Relaxed structures from a DFT study of interstitial B at the Σ3 (112)[1-10] symmetric tilt grain boundary in CsCl-type RhAl

They can include metastable forms and reference structures, such as a clean host or a free molecule. Learned potentials proposed many of the starting structures, and made any amorphous part.

A periodic cell (Al96BRh96), relaxed in r2SCAN with the first 24 atoms held:
193
Lattice="8.4246 5.159 0 -8.4246 5.159 0 0 0 29.5467" pbc="T T T"
Rh -2.107 2.631 0
Rh 2.106 2.631 0
Al -6.319 5.204 0
Al -2.106 5.204 0
Al 2.106 5.204 0
Al 6.318 5.204 0
Rh -2.106 7.79 0
Rh 2.106 7.79 0
Al 0 1.769 1.339
Al -4.212 6.928 1.339
Al 0 6.928 1.339
Al 4.212 6.928 1.339
Rh -4.213 4.329 1.374
Rh 0 4.329 1.374
Rh 4.213 4.329 1.374
Rh 0 9.488 1.374
Al 0 1.769 28.207
Rh -4.213 4.329 28.173
Rh 0 4.329 28.173
Rh 4.213 4.329 28.173
Al -4.212 6.928 28.207
Al 0 6.928 28.207
Al 4.212 6.928 28.207
Rh 0 9.488 28.173
Al -2.106 3.461 2.473
Al 2.108 3.462 2.473
Rh -6.317 6.056 2.503
Rh -2.106 6.056 2.503
Rh 2.108 6.056 2.503
Rh 6.319 6.056 2.503
Al -2.105 8.621 2.475
Al 2.107 8.621 2.475
Al 0.002 0.021 3.719
Al -4.211 5.18 3.718
Al 0.002 5.18 3.714
Al 4.216 5.18 3.718
Rh -4.21 2.594 3.767
Rh 0.002 2.592 3.763
Rh 4.213 2.594 3.767
Rh 0.002 7.754 3.764
Al -2.102 1.73 4.932
Al 2.108 1.73 4.932
Rh -6.315 4.317 4.941
Rh -2.105 4.315 4.94
Rh 2.111 4.315 4.94
Rh 6.321 4.317 4.941
Al -2.105 6.892 4.93
Al 2.111 6.892 4.93
Al 0.004 3.447 6.138
Rh 0.005 0.866 6.163
Al -4.206 3.454 6.16
Al 4.214 3.454 6.16
Rh -4.212 6.026 6.164
Rh 0.004 6.026 6.151
Rh 4.22 6.026 6.164
Al 0.004 8.614 6.152
Rh -2.096 2.586 7.37
Rh 2.107 2.586 7.37
Al -6.314 5.167 7.374
Al -2.108 5.167 7.357
Al 2.119 5.167 7.357
Al 6.325 5.167 7.374
Rh -2.107 7.75 7.362
Rh 2.118 7.75 7.363
Rh 0.006 4.293 8.54
Al 0.006 6.905 8.535
Al 0.007 1.72 8.59
Rh -4.207 4.304 8.586
Rh 4.22 4.305 8.586
Al -4.227 6.883 8.579
Al 4.241 6.883 8.578
Rh 0.007 9.465 8.574
Al -2.103 3.436 9.809
Al 2.119 3.436 9.81
Rh -6.326 6.015 9.819
Rh -2.136 6.02 9.78
Rh 2.15 6.02 9.781
Rh 6.341 6.014 9.818
Al -2.115 8.595 9.808
Al 2.131 8.595 9.809
Al 0.007 5.325 10.756
Rh 0.009 2.613 11.046
Al -4.202 5.119 11.043
Al 4.219 5.119 11.043
Rh -4.225 7.708 10.996
Rh 0.009 7.749 10.966
Rh 4.244 7.707 10.996
Al 0.008 10.289 10.995
Rh -6.284 4.206 12.238
Rh 6.304 4.207 12.238
Al -2.105 1.623 12.334
Al 2.125 1.623 12.333
Rh -2.065 4.207 12.296
Rh 2.087 4.209 12.296
Al -2.119 6.834 12.278
Al 2.139 6.834 12.278
B 0.012 4.178 12.442
Rh 0.012 0.535 13.37
Rh -4.187 5.934 13.406
Rh 0.011 5.941 13.354
Rh 4.209 5.935 13.406
Al 0.01 8.42 13.427
Al -4.215 3.341 13.45
Al 4.234 3.341 13.45
Al 0.008 2.782 13.9
Al -6.284 5.073 14.791
Al -2.11 5.082 14.83
Al 2.132 5.082 14.83
Al 6.307 5.073 14.792
Rh -2.095 7.657 14.783
Rh 2.118 7.657 14.783
Rh -2.215 2.49 14.864
Rh 2.234 2.49 14.862
Al -4.235 3.392 16.15
Al 4.254 3.392 16.149
Al 0.009 8.569 16.106
Rh 0.009 0.891 16.165
Rh -4.192 5.977 16.19
Rh 0.009 5.98 16.16
Rh 4.211 5.977 16.191
Al 0.009 3.45 16.304
Al -2.107 1.69 17.306
Al 2.124 1.69 17.305
Rh -6.326 4.264 17.301
Rh -2.115 4.263 17.337
Rh 2.132 4.263 17.337
Rh 6.343 4.264 17.301
Al -2.09 6.855 17.279
Al 2.107 6.855 17.279
Al -4.214 5.146 18.536
Al 4.229 5.146 18.536
Al 0.008 5.163 18.539
Al 0.008 10.312 18.515
Rh 0.008 2.57 18.613
Rh -4.196 7.732 18.582
Rh 0.008 7.738 18.565
Rh 4.212 7.732 18.582
Al -2.095 8.595 19.742
Al 2.109 8.595 19.742
Al -2.106 3.436 19.757
Al 2.12 3.436 19.757
Rh -6.313 6.008 19.759
Rh -2.098 6.013 19.756
Rh 2.112 6.013 19.756
Rh 6.327 6.008 19.759
Al 0.006 1.712 20.989
Rh -4.208 4.303 20.976
Rh 0.006 4.303 20.979
Rh 4.22 4.303 20.976
Al -4.205 6.875 20.972
Al 0.006 6.877 20.968
Al 4.217 6.875 20.973
Rh 0.006 9.461 20.971
Rh -2.103 2.583 22.185
Rh 2.113 2.583 22.185
Al -6.314 5.161 22.184
Al -2.101 5.163 22.182
Al 2.111 5.163 22.182
Al 6.324 5.161 22.184
Rh -2.1 7.742 22.18
Rh 2.11 7.742 22.18
Rh 0.004 0.862 23.391
Al -4.209 3.449 23.39
Al 4.217 3.449 23.39
Al 0.004 3.451 23.391
Rh -4.208 6.022 23.388
Rh 0.004 6.023 23.387
Rh 4.216 6.022 23.388
Al 0.004 8.608 23.388
Al -2.104 1.728 24.618
Al 2.11 1.728 24.618
Rh -6.316 4.312 24.606
Rh -2.104 4.312 24.607
Rh 2.11 4.312 24.607
Rh 6.321 4.312 24.606
Al -2.103 6.887 24.615
Al 2.108 6.887 24.615
Al 0.002 0.018 25.83
Rh -4.211 2.592 25.781
Rh 0.002 2.592 25.781
Rh 4.214 2.592 25.781
Al -4.21 5.178 25.829
Al 0.002 5.178 25.828
Al 4.214 5.178 25.829
Rh 0.002 7.751 25.781
Rh -6.317 6.054 27.044
Rh -2.105 6.054 27.043
Rh 2.107 6.054 27.043
Rh 6.319 6.054 27.043
Al -2.105 3.461 27.073
Al 2.107 3.461 27.073
Al -2.105 8.619 27.073
Al 2.107 8.62 27.073

A slab (Al96BRh96), relaxed in r2SCAN with the first 24 atoms held:
193
Lattice="8.4246 5.159 0 -8.4246 5.159 0 0 0 41.01" pbc="T T F"
Rh -4.213 4.344 18.525
Rh 0 4.344 18.525
Rh 4.213 4.344 18.525
Rh 0 9.503 18.525
Al 0 1.785 18.557
Al -4.212 6.944 18.557
Al 0 6.944 18.557
Al 4.212 6.944 18.557
Rh -2.107 2.648 19.896
Rh 2.106 2.648 19.896
Al -6.319 5.22 19.896
Al -2.106 5.22 19.896
Al 2.106 5.22 19.896
Al 6.318 5.22 19.896
Rh -2.106 7.807 19.896
Rh 2.106 7.807 19.896
Al 0 1.784 21.236
Al -4.212 6.943 21.236
Al 0 6.943 21.236
Al 4.212 6.943 21.236
Rh -4.213 4.344 21.27
Rh 0 4.344 21.27
Rh 4.213 4.344 21.27
Rh 0 9.503 21.27
Al -4.217 3.423 6.512
Al -0.005 3.423 6.512
Al 4.208 3.423 6.512
Al -0.005 8.582 6.513
Rh -0.005 0.833 6.587
Rh -4.217 5.992 6.587
Rh -0.005 5.992 6.587
Rh 4.208 5.992 6.587
Al -2.111 1.675 7.526
Al 2.101 1.675 7.526
Al -2.111 6.834 7.526
Al 2.101 6.834 7.526
Rh -6.323 4.231 7.651
Rh -2.111 4.231 7.651
Rh 2.102 4.231 7.651
Rh 6.314 4.231 7.651
Rh -0.006 2.568 8.915
Al -4.218 5.153 8.857
Al -0.006 5.153 8.858
Al 4.206 5.153 8.857
Rh -4.219 7.727 8.915
Rh -0.006 7.727 8.915
Rh 4.206 7.727 8.915
Al -0.006 10.312 8.857
Al -2.112 3.44 10.038
Al 2.1 3.44 10.038
Al -2.112 8.599 10.038
Al 2.1 8.599 10.038
Rh -6.325 6.023 10.101
Rh -2.112 6.023 10.101
Rh 2.1 6.023 10.101
Rh 6.312 6.023 10.101
Al -0.005 1.722 11.294
Rh -4.218 4.301 11.304
Rh -0.006 4.301 11.304
Rh 4.207 4.301 11.304
Al -4.218 6.881 11.294
Al -0.005 6.881 11.294
Al 4.207 6.881 11.294
Rh -0.006 9.46 11.304
Rh -2.111 2.599 12.522
Rh 2.101 2.599 12.522
Al -6.323 5.171 12.501
Al -2.111 5.171 12.501
Al 2.101 5.171 12.501
Al 6.314 5.171 12.501
Rh -2.111 7.758 12.522
Rh 2.101 7.758 12.522
Rh -0.004 0.874 13.721
Al -4.216 3.461 13.721
Al -0.004 3.461 13.721
Al 4.208 3.461 13.721
Rh -4.216 6.032 13.721
Rh -0.004 6.032 13.721
Rh 4.208 6.032 13.721
Al -0.004 8.62 13.721
Al -2.109 1.742 14.947
Al 2.103 1.742 14.948
Rh -6.321 4.329 14.945
Rh -2.109 4.328 14.945
Rh 2.103 4.329 14.945
Rh 6.315 4.329 14.945
Al -2.109 6.901 14.947
Al 2.103 6.901 14.947
Rh -4.214 2.606 16.123
Rh -0.002 2.606 16.123
Rh 4.21 2.606 16.123
Rh -0.002 7.765 16.123
Al -0.002 0.033 16.169
Al -4.214 5.191 16.169
Al -0.002 5.191 16.169
Al 4.21 5.192 16.169
Al -2.107 3.475 17.413
Al 2.105 3.475 17.414
Rh -6.319 6.068 17.387
Rh -2.107 6.068 17.387
Rh 2.105 6.068 17.387
Rh 6.317 6.068 17.387
Al -2.107 8.634 17.413
Al 2.105 8.634 17.413
Al -2.107 3.475 22.378
Al 2.106 3.475 22.378
Rh -6.319 6.069 22.407
Rh -2.107 6.068 22.407
Rh 2.105 6.068 22.407
Rh 6.317 6.069 22.407
Al -2.107 8.634 22.377
Al 2.105 8.634 22.377
Al -0.002 0.033 23.624
Al -4.214 5.192 23.625
Al -0.002 5.192 23.626
Al 4.21 5.192 23.626
Rh -4.214 2.607 23.673
Rh -0.002 2.607 23.672
Rh 4.211 2.607 23.673
Rh -0.002 7.766 23.671
Al -2.109 1.742 24.842
Al 2.104 1.742 24.841
Al -2.109 6.9 24.841
Al 2.103 6.9 24.841
Rh -6.32 4.326 24.852
Rh -2.109 4.325 24.854
Rh 2.103 4.325 24.854
Rh 6.315 4.326 24.852
Rh -0.004 0.878 26.071
Al -4.216 3.463 26.077
Al -0.004 3.463 26.075
Al 4.209 3.463 26.077
Rh -4.216 6.038 26.075
Rh -0.004 6.037 26.074
Rh 4.208 6.037 26.075
Al -0.004 8.62 26.069
Rh -2.111 2.594 27.285
Rh 2.102 2.594 27.284
Al -6.322 5.174 27.28
Al -2.112 5.174 27.284
Al 2.102 5.174 27.284
Al 6.313 5.174 27.281
Rh -2.111 7.752 27.282
Rh 2.102 7.752 27.282
Al -0.006 1.729 28.504
Rh -4.22 4.317 28.497
Rh -0.005 4.317 28.493
Rh 4.208 4.317 28.497
Al -4.217 6.891 28.515
Al -0.005 6.888 28.513
Al 4.206 6.891 28.515
Rh -0.006 9.472 28.48
Al -2.115 3.439 29.718
Al 2.102 3.439 29.718
Rh -6.326 6.019 29.705
Rh -2.118 6.014 29.712
Rh 2.106 6.015 29.712
Rh 6.312 6.019 29.706
Al -2.114 8.596 29.717
Al 2.101 8.596 29.716
Rh -4.219 2.586 30.92
Rh -0.008 2.574 30.915
Rh 4.205 2.585 30.92
Rh -0.008 7.745 30.903
Al -0.007 10.303 30.932
Al -4.228 5.158 30.984
Al -0.007 5.167 30.956
Al 4.214 5.158 30.983
Rh -6.343 4.284 32.104
Rh -2.129 4.262 32.12
Rh 2.115 4.263 32.12
Rh 6.326 4.283 32.105
Al -2.119 1.688 32.153
Al 2.104 1.689 32.152
Al -2.123 6.871 32.152
Al 2.106 6.872 32.152
Al -0.006 3.537 33.338
Rh -0.009 5.988 33.324
Rh -0.008 0.721 33.379
Rh -4.227 5.953 33.372
Rh 4.21 5.952 33.371
Al -4.198 3.378 33.527
Al 4.184 3.376 33.527
Al -0.007 8.526 33.523
Rh -2.125 7.692 34.433
Rh 2.11 7.69 34.432
Rh -1.929 2.439 34.494
Rh 1.915 2.438 34.493
Al -6.261 5.062 34.519
Al -2.08 5.13 34.525
Al 2.061 5.128 34.527
Al 6.244 5.064 34.519
B -0.007 2.116 34.991
